Relaxed surfaces of GaZn3Mg8Se12 (P1)

Miller indices refer to the conventional cell with roughly a = 13.1 Å, b = 8.3 Å, c = 11.7 Å, alpha = 90.0°, beta = 90.1°, gamma = 108.4°. A slab's termination, or an adsorbate's site, needn't be the most stable one. Unless it was free, the lattice is the bulk crystal's, which may come from another functional.

A (100) slab (2 Ga, 16 Mg, 24 Se and 6 Zn atoms), relaxed in r2SCAN with the first 18 atoms held:
48
Lattice="8.2989 0 0 0.0335 11.7577 0 0 0 26.0497" pbc="T T F"
Se 8.274 1.459 11.34
Mg 2.065 2.934 11.324
Zn 6.29 2.905 11.309
Se 4.224 1.553 11.397
Se 4.228 7.342 11.374
Mg 2.123 8.799 11.362
Se 8.257 7.307 11.454
Zn 6.185 8.832 11.457
Se 6.324 4.408 13.379
Mg 4.156 5.881 13.45
Ga 8.299 5.851 13.418
Se 2.122 10.256 13.439
Se 6.239 10.268 13.437
Mg 4.141 0.079 13.525
Se 1.981 4.425 13.478
Mg 0.038 11.755 13.457
Se 0.043 7.289 15.378
Zn 2.098 8.797 15.414
Se 0.076 1.383 7.058
Se 4.106 1.368 7.095
Se 0.089 7.305 7.126
Se 4.124 7.285 7.059
Mg 6.24 2.576 7.599
Mg 6.241 8.486 7.644
Zn 2.09 2.476 7.693
Zn 2.125 8.387 7.708
Se 2.103 4.368 9.209
Mg 0.032 5.871 9.23
Mg 4.172 5.898 9.205
Mg 0.045 11.749 9.201
Mg 4.161 0.032 9.278
Se 6.249 4.394 9.337
Se 2.122 10.241 9.251
Se 6.263 10.256 9.422
Se 4.096 1.562 15.542
Se 4.103 7.331 15.48
Se 0.059 1.476 15.554
Mg 6.162 8.858 15.622
Zn 2.088 2.881 15.731
Mg 6.228 2.92 15.687
Mg 0.036 5.512 17.22
Mg 4.107 5.521 17.243
Mg 0.078 11.241 17.223
Se 2.152 9.925 17.508
Se 6.201 10.187 17.7
Se 2.063 4.21 17.752
Se 6.228 4.366 17.771
Ga 4.032 0.004 18.135

A (100) slab (2 Ga, 16 Mg, 24 Se and 6 Zn atoms), relaxed in r2SCAN with the first 16 atoms held:
48
Lattice="8.2989 0 0 0.0335 11.7577 0 0 0 24.9795" pbc="T T F"
Mg 4.209 11.696 11.44
Se 6.347 4.371 11.483
Mg 4.24 5.802 11.524
Mg 0.12 5.86 11.504
Se 6.318 10.186 11.482
Se 2.163 4.325 11.566
Mg 0.074 11.735 11.574
Se 2.117 10.185 11.689
Se 4.16 1.436 13.585
Se 0.11 1.53 13.642
Zn 2.176 2.882 13.554
Mg 6.25 2.911 13.569
Se 0.114 7.319 13.619
Mg 6.309 8.776 13.607
Se 4.144 7.284 13.699
Zn 2.072 8.809 13.702
Se 6.387 4.234 7.244
Se 2.175 4.352 7.201
Se 2.13 10.272 7.171
Se 6.171 10.118 7.325
Mg 0.107 5.588 7.749
Mg 4.302 5.469 7.791
Mg 8.291 11.376 7.771
Ga 4.152 10.875 8.626
Mg 2.164 2.923 9.29
Zn 6.333 2.987 9.316
Zn 6.331 8.796 9.343
Mg 2.241 8.925 9.356
Se 0.026 1.493 9.501
Se 4.327 1.61 9.469
Se 4.306 7.336 9.51
Se 0.101 7.422 9.488
Se 2.185 4.431 15.6
Mg 4.189 0.015 15.741
Se 6.209 4.4 15.718
Mg 0.04 5.898 15.736
Ga 4.202 5.855 15.682
Se 6.294 10.228 15.75
Se 2.136 10.268 15.715
Mg 0.026 0.038 15.755
Zn 6.333 8.351 17.226
Zn 6.214 2.519 17.281
Mg 2.1 8.395 17.348
Mg 2.132 2.611 17.36
Se 4.283 7.138 17.75
Se 4.236 1.392 17.917
Se 8.26 1.48 17.885
Se 8.281 7.2 17.942

A (1-20) slab (6 Ga, 48 Mg, 72 Se and 18 Zn atoms), relaxed in r2SCAN with the first 48 atoms held:
144
Lattice="11.7577 0 0 -0.0458 24.9823 0 0 0 24.9728" pbc="T T F"
Mg 8.818 10.42 11.348
Se 4.419 20.873 11.309
Se 10.143 24.802 11.327
Se 10.226 4.348 11.404
Zn 8.849 6.362 11.357
Se 10.286 8.342 11.401
Mg 2.925 10.469 11.371
Mg 2.929 18.72 11.403
Mg 8.794 18.758 11.445
Se 10.251 20.835 11.434
Zn 8.792 22.809 11.408
Se 4.359 24.937 11.439
Mg 2.939 2.065 11.486
Mg 8.928 2.097 11.528
Se 4.366 4.226 11.467
Zn 2.923 6.214 11.479
Se 4.426 8.283 11.503
Se 4.407 12.56 11.473
Se 10.187 12.568 11.474
Zn 2.974 14.586 11.517
Zn 8.746 14.6 11.544
Se 4.389 16.634 11.502
Se 10.204 16.633 11.456
Zn 2.869 22.957 11.453
Se 7.33 6.364 13.433
Se 7.331 22.936 13.41
Se 1.526 22.976 13.428
Mg 5.893 0.071 13.515
Ga 10.872 1.309 13.459
Mg 11.742 4.106 13.492
Mg 5.849 4.19 13.54
Se 1.482 6.25 13.467
Ga 5.875 8.328 13.474
Mg 0.021 8.368 13.495
Se 7.312 10.289 13.507
Se 1.549 10.422 13.531
Mg 0.023 12.49 13.5
Mg 5.887 12.497 13.537
Se 1.483 14.614 13.511
Mg 0.001 16.731 13.506
Mg 0.079 20.927 13.482
Mg 5.882 20.852 13.48
Se 7.383 2.154 13.618
Se 7.374 14.586 13.578
Mg 5.884 16.661 13.569
Se 1.554 18.799 13.566
Se 7.343 18.776 13.554
Se 1.634 2.101 13.663
Se 4.505 0.136 7.149
Se 10.311 0.109 7.114
Se 10.346 4.123 7.137
Se 10.341 8.419 7.101
Se 10.318 20.82 7.129
Se 4.464 4.124 7.178
Se 4.333 8.49 7.247
Se 4.4 12.516 7.154
Se 4.385 16.707 7.187
Se 10.257 16.804 7.169
Se 4.552 20.754 7.271
Se 10.424 12.496 7.393
Mg 3.274 6.244 7.721
Mg 9.153 6.242 7.68
Mg 3.154 14.597 7.729
Mg 9.128 22.951 7.72
Zn 3.34 2.11 7.828
Zn 9.228 2.111 7.812
Zn 9.258 10.379 7.82
Zn 3.281 10.538 7.781
Mg 9.136 14.683 7.808
Zn 3.334 18.736 7.824
Zn 9.18 18.863 7.765
Mg 3.332 22.978 7.752
Mg 11.714 0.004 9.283
Mg 5.856 0.063 9.33
Mg 5.855 4.16 9.335
Mg 11.718 4.203 9.301
Mg 11.703 8.345 9.263
Mg 5.853 8.378 9.303
Se 7.346 10.485 9.254
Se 1.353 10.567 9.324
Mg 5.808 12.563 9.305
Mg 5.775 16.697 9.344
Mg 11.628 16.729 9.331
Se 1.454 18.746 9.291
Se 7.274 18.836 9.296
Ga 5.811 20.832 9.338
Mg 11.694 20.867 9.31
Se 1.473 2.113 9.353
Se 7.407 2.115 9.39
Se 7.32 6.304 9.392
Se 7.211 22.814 9.38
Se 1.46 22.918 9.372
Se 1.477 6.317 9.455
Ga 11.642 12.561 9.47
Se 1.334 14.533 9.51
Se 7.308 14.63 9.489
Se 4.42 8.427 15.4
Se 10.238 12.424 15.488
Se 10.234 16.763 15.541
Se 10.257 20.788 15.487
Se 4.447 0.058 15.621
Se 10.175 0.081 15.553
Se 10.21 4.149 15.59
Se 4.406 4.159 15.628
Mg 2.942 6.248 15.627
Se 10.262 8.421 15.559
Se 4.39 12.492 15.57
Se 4.364 16.709 15.615
Se 4.471 20.769 15.558
Mg 2.974 22.826 15.562
Zn 3.022 2.056 15.731
Mg 8.826 6.301 15.716
Zn 8.871 10.471 15.748
Zn 2.885 10.557 15.66
Zn 3.01 18.846 15.7
Zn 8.756 18.822 15.706
Mg 8.702 22.824 15.654
Zn 8.74 2.089 15.801
Mg 2.879 14.599 15.765
Mg 8.9 14.588 15.778
Mg 0.462 0.026 17.057
Mg 0.403 4.149 17.223
Mg 6.245 8.405 17.211
Mg 0.36 20.812 17.21
Mg 6.263 4.157 17.332
Mg 0.434 8.451 17.251
Mg 6.253 12.548 17.297
Mg 0.361 16.706 17.265
Mg 6.295 16.812 17.294
Mg 6.281 24.954 17.34
Se 1.572 6.292 17.74
Se 7.529 10.447 17.746
Se 1.745 10.485 17.706
Se 1.68 18.764 17.729
Se 7.553 18.876 17.735
Se 1.563 22.923 17.691
Se 1.69 2.096 17.756
Se 7.412 6.313 17.806
Se 1.392 14.511 17.753
Se 7.431 14.638 17.835
Se 7.417 22.841 17.776
Se 7.542 2.117 17.885
Ga 11.569 12.43 18.136
Ga 5.672 20.809 18.192

A (2-12) slab (6 Ga, 48 Mg, 72 Se and 18 Zn atoms), relaxed in r2SCAN with the first 48 atoms held:
144
Lattice="17.6638 0 0 -5.9176 16.6394 0 0 0 24.9366" pbc="T T F"
Se 7.316 4.07 11.326
Zn 12.67 7.606 11.323
Mg -2.975 14.59 11.307
Se 13.247 0.107 11.45
Se 3.491 2.793 11.393
Mg 1.003 3.44 11.421
Se 11.277 5.581 11.44
Mg 8.817 6.214 11.398
Se 15.023 6.964 11.381
Se 1.591 8.469 11.407
Se 5.353 9.754 11.42
Zn 2.975 10.466 11.442
Mg 6.87 11.791 11.447
Se 13.213 12.463 11.441
Se -0.468 13.944 11.372
Mg 10.766 0.698 11.476
Se 17.072 1.415 11.487
Zn 14.691 2.149 11.524
Zn 4.842 4.866 11.452
Mg -0.967 8.939 11.483
Se 9.375 10.998 11.528
Zn 10.839 13.084 11.471
Se 3.346 15.279 11.461
Zn 0.981 15.942 11.492
Se 4.396 6.198 13.383
Se 12.142 8.972 13.439
Se 10.244 14.465 13.447
Se 6.378 0.631 13.491
Mg 3.913 1.368 13.478
Mg 7.864 2.714 13.5
Se 14.263 3.507 13.523
Mg 11.8 4.186 13.533
Mg -1.888 5.628 13.483
Ga 0.421 7.302 13.477
Mg 5.816 8.267 13.459
Ga 9.792 9.644 13.505
Mg 13.711 11.084 13.511
Se 2.428 11.782 13.483
Mg -0.057 12.487 13.469
Mg 7.783 15.261 13.489
Se -3.474 15.898 13.49
Mg 11.729 16.546 13.462
Se 10.336 2.097 13.561
Se 0.516 4.618 13.63
Se 8.394 7.638 13.558
Se -1.507 10.363 13.583
Se 6.383 13.122 13.552
Mg 3.925 13.87 13.556
Se -0.795 2.786 5.997
Se 3.275 2.76 7.091
Se -2.377 6.94 7.125
Se 13.314 0.075 7.225
Se 11.247 5.452 7.161
Se 1.408 8.269 7.162
Se 5.433 9.731 7.157
Se 9.227 11.055 7.21
Se -4.365 12.498 7.158
Se -0.618 13.954 7.199
Se 3.527 15.298 7.154
Se 7.461 3.982 7.337
Zn 0.923 3.391 7.389
Mg 15.18 1.898 7.541
Mg 4.945 4.465 7.734
Mg 12.891 7.307 7.668
Mg 3.009 10.1 7.732
Mg 10.889 12.866 7.747
Mg 1.114 15.694 7.692
Zn 11.029 0.324 7.75
Zn -0.855 8.631 7.806
Zn 6.953 11.427 7.821
Zn -2.914 14.28 7.805
Zn 9.026 5.787 7.857
Ga 17.254 0.259 9.05
Mg 3.758 1.454 9.198
Mg 15.688 5.535 9.232
Mg -0.031 12.514 9.233
Se 10.214 2.083 9.338
Ga 7.847 2.734 9.348
Mg 11.816 4.171 9.3
Mg 1.929 6.977 9.32
Se 8.287 7.564 9.303
Mg 5.817 8.367 9.273
Mg 9.762 9.666 9.254
Mg -3.91 11.12 9.253
Mg 3.932 13.941 9.291
Mg 7.868 15.351 9.314
Se -3.691 16.025 9.288
Se 0.499 4.857 9.379
Se 4.417 6.231 9.414
Se 12.224 9.039 9.382
Se -1.465 10.386 9.372
Se 2.448 11.869 9.427
Se 6.405 13.207 9.365
Se 6.377 0.785 9.455
Se 14.245 3.408 9.457
Se 10.288 14.49 9.565
Se 9.225 10.999 15.441
Se 7.399 4.212 15.531
Mg 4.896 4.908 15.512
Se 5.41 9.735 15.527
Mg 10.766 13.094 15.538
Zn -2.971 14.528 15.488
Se 13.147 0.033 15.567
Zn 10.678 0.669 15.647
Se -0.445 1.329 15.639
Se 3.396 2.772 15.561
Se 11.202 5.583 15.614
Se -2.457 7.048 15.62
Se 1.363 8.421 15.607
Zn 6.708 11.825 15.634
Se -4.415 12.517 15.583
Se -0.613 13.887 15.593
Se 3.491 15.246 15.648
Mg 14.658 2.092 15.669
Zn 1.035 3.471 15.695
Zn 8.82 6.23 15.708
Mg 12.718 7.648 15.704
Mg 2.948 10.509 15.678
Mg 1.033 15.901 15.673
Zn -1.018 9.115 15.758
Ga 11.882 16.18 17.049
Mg 2.042 6.518 17.105
Mg 4.015 1.023 17.214
Mg 7.96 2.409 17.244
Mg -1.823 5.203 17.226
Mg 5.962 7.967 17.229
Mg 9.852 9.296 17.241
Mg 7.851 14.871 17.193
Mg 11.85 3.768 17.265
Mg -3.778 10.763 17.298
Mg 0.159 12.118 17.29
Se -3.559 15.739 17.64
Se 4.413 6.101 17.715
Se 10.373 14.519 17.702
Se 6.364 0.57 17.805
Se 10.334 1.871 17.754
Se 14.247 3.383 17.808
Se 0.546 4.617 17.762
Se 8.343 7.405 17.77
Se 12.237 8.982 17.814
Se 2.546 11.83 17.764
Se 6.577 12.855 17.752
Se -1.428 10.265 17.857
Ga 4.007 14.031 18.235

A (11-2) slab (6 Ga, 48 Mg, 72 Se and 18 Zn atoms), relaxed in r2SCAN with the first 48 atoms held:
144
Lattice="17.6095 0 0 -5.8713 16.645 0 0 0 24.9049" pbc="T T F"
Zn 11.705 0.066 11.322
Se 13.13 2.18 11.344
Se 1.466 10.342 11.341
Se 7.296 14.797 11.318
Se 7.34 2.044 11.415
Mg 0.052 4.139 11.421
Mg 5.838 4.128 11.401
Ga 11.772 4.196 11.368
Se 7.285 6.229 11.408
Se 13.138 6.225 11.382
Se 1.443 6.284 11.375
Zn 5.83 8.25 11.397
Zn 0.037 8.324 11.45
Zn 11.696 8.338 11.402
Se 7.247 10.223 11.362
Se 13.216 10.286 11.369
Mg 0.044 12.47 11.381
Mg 11.801 12.45 11.407
Se -4.424 14.62 11.43
Se 1.511 14.583 11.373
Zn 0.146 16.614 11.381
Se 1.448 1.989 11.457
Zn 11.691 16.628 11.493
Ga 6.839 12.504 12.647
Se 10.384 0.037 13.423
Mg 8.865 2.072 13.445
Se 10.419 4.178 13.402
Mg 8.835 6.265 13.431
Se -1.341 8.279 13.4
Se 10.321 8.347 13.437
Mg -2.824 10.302 13.429
Mg 2.956 10.399 13.435
Mg 8.792 10.469 13.441
Mg 8.769 14.446 13.446
Mg 3.023 14.605 13.42
Se 4.556 0.006 13.499
Mg 2.948 2.091 13.517
Mg 14.675 2.065 13.468
Se -1.426 4.108 13.51
Se 4.444 4.154 13.544
Mg 2.907 6.238 13.486
Mg 14.782 6.256 13.467
Se 4.446 8.296 13.466
Se -1.436 12.491 13.478
Mg -2.908 14.557 13.48
Se 10.248 16.591 13.477
Se 4.449 12.497 13.585
Se 10.444 12.46 13.587
Ga 17.294 0.042 6.773
Se 7.375 2.126 7.144
Se 13.27 2.124 7.111
Se 1.488 2.245 7.098
Se 13.201 6.199 7.084
Se 7.385 10.493 7.107
Se 13.191 10.493 7.068
Se 1.481 14.419 7.098
Se 7.416 14.455 7.12
Se -4.427 14.585 7.127
Se 7.416 6.133 7.154
Se 1.376 6.361 7.16
Se 1.383 10.351 7.177
Mg 12.02 8.363 7.628
Zn 12.23 4.137 7.741
Mg 6.286 8.334 7.682
Zn 12.15 12.569 7.732
Mg 0.332 16.594 7.688
Mg 6.263 16.586 7.672
Zn 6.272 4.14 7.785
Zn 0.382 4.161 7.773
Ga 0.348 8.354 7.849
Zn 0.316 12.487 7.804
Zn 6.253 12.492 7.862
Mg 2.807 2.024 9.225
Mg 14.756 2.036 9.19
Mg 14.624 6.209 9.175
Mg -3.024 10.472 9.171
Mg 2.996 14.448 9.189
Mg -3.065 14.649 9.22
Mg 8.859 14.648 9.235
Se 10.238 0.002 9.344
Mg 8.781 2.071 9.253
Se 4.383 4.117 9.294
Se -1.45 4.199 9.332
Mg 2.931 6.225 9.272
Mg 8.769 6.258 9.298
Mg 3.032 10.441 9.271
Mg 8.741 10.452 9.257
Se -1.507 12.525 9.336
Se 10.302 12.493 9.34
Se 16.28 0.038 9.407
Se 10.368 4.171 9.387
Se -1.464 8.347 9.361
Se 4.408 8.278 9.363
Se 10.252 8.333 9.411
Se 4.488 12.457 9.439
Se 4.431 0.007 9.481
Se 7.272 2.061 15.505
Se 7.347 6.103 15.5
Se 13.22 6.188 15.51
Se 1.382 10.404 15.487
Se 13.275 10.437 15.523
Zn -0.008 12.39 15.53
Se 1.407 14.59 15.473
Ga 0.074 16.63 15.508
Se 1.439 2.112 15.578
Se 13.185 2.106 15.555
Zn 0.029 4.213 15.608
Zn 5.796 4.18 15.615
Zn 11.831 4.158 15.584
Se 1.388 6.253 15.596
Mg 5.937 8.298 15.588
Mg 11.784 8.338 15.607
Se 7.318 10.462 15.579
Zn 11.815 12.452 15.642
Se -4.381 14.529 15.584
Se 7.289 14.453 15.622
Mg 5.896 16.595 15.648
Mg 11.712 16.625 15.625
Zn 5.771 12.441 15.739
Mg 3.385 2.149 17.146
Mg -2.424 14.474 17.133
Mg 9.182 2.026 17.216
Mg 15.105 2.101 17.213
Mg 3.334 6.24 17.212
Mg 9.205 6.226 17.198
Mg 15.143 6.215 17.164
Mg 3.238 10.284 17.227
Mg -2.433 10.404 17.172
Mg 9.235 10.437 17.213
Mg 3.285 14.473 17.234
Mg 9.234 14.493 17.227
Ga 0.849 8.363 17.54
Se 4.704 0.005 17.56
Se 10.47 4.115 17.594
Se -1.201 4.151 17.717
Se 4.667 8.278 17.747
Se 10.409 8.31 17.75
Se -1.115 12.466 17.708
Se 10.586 12.462 17.747
Se 4.683 4.162 17.756
Se 4.506 12.396 17.809
Se 4.475 16.581 17.777
Se 10.381 16.626 17.792
Se -1.618 8.302 18.183
